Relaxed structures from a DFT study of interstitial F in HfO2 (P21/c)

They can include metastable forms and reference structures, such as a clean host or a free molecule. Learned potentials proposed many of the starting structures, and made any amorphous part.

A periodic cell (FHf48O96, net moment 1 μB), relaxed in HSE06:
145
Lattice="-4.2489 10.3633 -5.2169 4.2489 10.3633 5.2169 11.0918 -5.1816 -5.2374" pbc="T T T"
Hf 7.73 5.363 -8.854
F 8.392 7.469 -8.492
O 6.112 6.485 -7.941
O 6.643 3.833 -7.741
O 6.611 9.058 -7.73
O 8.463 0.844 -7.034
O 3.35 6.042 -7.027
O 8.474 11.218 -7.033
O 8.354 5.796 -6.824
Hf 5.082 10.144 -6.753
Hf 5.081 4.975 -6.745
Hf 7.351 7.539 -6.375
Hf 7.308 2.367 -6.313
Hf 2.19 7.556 -6.311
O 9.059 8.62 -6.076
O 9.039 -1.727 -6.036
O 9.077 3.35 -6.041
O 3.902 3.46 -6.027
O 3.901 8.644 -6.032
O -1.216 8.675 -6.005
O 0.669 11.625 -5.35
O 10.853 11.63 -5.354
O 10.905 -3.894 -5.329
O 10.862 1.238 -5.342
O 5.735 1.25 -5.349
O 0.619 6.444 -5.338
O 5.738 6.443 -5.343
O 10.847 6.435 -5.344
O 5.735 11.622 -5.346
O 6.218 3.919 -5.119
O 1.099 9.109 -5.108
O 6.228 9.103 -5.134
O -1.888 11.629 -4.857
O 8.035 1.721 -4.415
O 2.938 6.898 -4.426
O 8.03 6.952 -4.414
O 2.943 12.089 -4.422
O 8.041 12.087 -4.435
Hf 4.666 7.984 -4.156
Hf 9.764 7.99 -4.152
Hf 9.779 -2.376 -4.139
Hf 4.649 2.803 -4.146
Hf 9.765 2.79 -4.138
Hf -0.464 7.993 -4.125
Hf -0.475 13.184 -4.144
Hf 4.654 13.173 -4.146
Hf 9.757 13.167 -4.148
Hf 6.869 0.209 -3.709
Hf 12 0.214 -3.719
Hf 1.756 5.405 -3.71
Hf 6.88 5.411 -3.727
Hf 11.989 5.399 -3.706
Hf 1.755 10.584 -3.704
Hf 6.87 10.574 -3.72
Hf 11.98 10.578 -3.718
Hf 6.875 15.761 -3.708
O 8.578 -0.877 -3.433
O 3.456 4.29 -3.405
O 8.603 4.325 -3.449
O 3.475 9.495 -3.429
O 8.603 9.512 -3.446
O 3.471 14.681 -3.426
O 8.582 14.667 -3.422
O -1.66 9.453 -3.348
O 5.305 1.333 -2.741
O 10.426 1.339 -2.735
O 0.187 6.514 -2.725
O 5.299 6.509 -2.733
O 10.428 6.521 -2.736
O 0.147 11.691 -2.732
O 5.305 11.697 -2.739
O 10.418 11.697 -2.741
O 5.302 16.882 -2.736
O 5.777 -1.334 -2.504
O 0.66 3.857 -2.532
O 5.778 3.851 -2.503
O 10.905 3.853 -2.509
O 0.678 9.025 -2.498
O 5.785 9.026 -2.516
O 10.899 9.028 -2.514
O 0.679 14.2 -2.503
O 5.78 14.211 -2.514
O 2.544 0.927 -1.873
O 7.612 0.871 -1.823
O 2.496 6.054 -1.813
O 7.616 6.052 -1.829
O 12.741 6.06 -1.819
O 2.488 11.236 -1.82
O 7.612 11.231 -1.829
O 2.504 16.43 -1.815
Hf 4.234 -0.212 -1.532
Hf -0.902 4.973 -1.527
Hf 4.205 4.959 -1.528
Hf 9.337 4.972 -1.544
Hf -0.906 10.112 -1.479
Hf 4.213 10.147 -1.548
Hf 9.33 10.149 -1.545
Hf -0.883 15.348 -1.533
Hf 4.218 15.334 -1.54
Hf 1.278 2.393 -1.169
Hf 6.452 2.375 -1.105
Hf 11.551 2.375 -1.104
Hf 6.436 7.549 -1.106
Hf 1.325 7.56 -1.088
Hf 11.558 7.563 -1.097
Hf 1.308 12.734 -1.095
Hf 6.441 12.737 -1.106
Hf 1.332 17.934 -1.081
O 2.991 3.474 -0.774
O 8.161 3.47 -0.82
O 13.278 3.46 -0.828
O 3.044 8.646 -0.81
O 8.152 8.642 -0.823
O 3.034 13.827 -0.82
O 4.869 6.431 -0.121
O 9.989 6.439 -0.13
O 4.868 11.617 -0.132
O 0.267 3.916 0.097
O 5.322 3.908 0.12
O 10.471 3.928 0.094
O 0.244 9.107 0.124
O 5.352 9.103 0.097
O 10.463 9.101 0.097
O 0.245 14.295 0.109
O 5.349 14.293 0.091
O 0.232 19.491 0.134
O 2.05 6.943 0.814
O 7.18 6.896 0.781
O 12.304 6.9 0.787
O 2.066 12.083 0.792
O 7.182 12.071 0.775
O 2.069 17.267 0.802
Hf 3.782 7.995 1.083
Hf 8.895 7.984 1.067
Hf 3.773 13.179 1.052
Hf 6.001 5.401 1.518
Hf 6.004 10.568 1.489
O 2.716 4.449 1.737
O 2.626 9.508 1.814
O 7.716 9.483 1.8
O 2.606 14.676 1.797
O 4.457 6.542 2.5
O 4.444 11.705 2.48
O 4.929 9.052 2.728
Hf 3.359 10.153 3.709
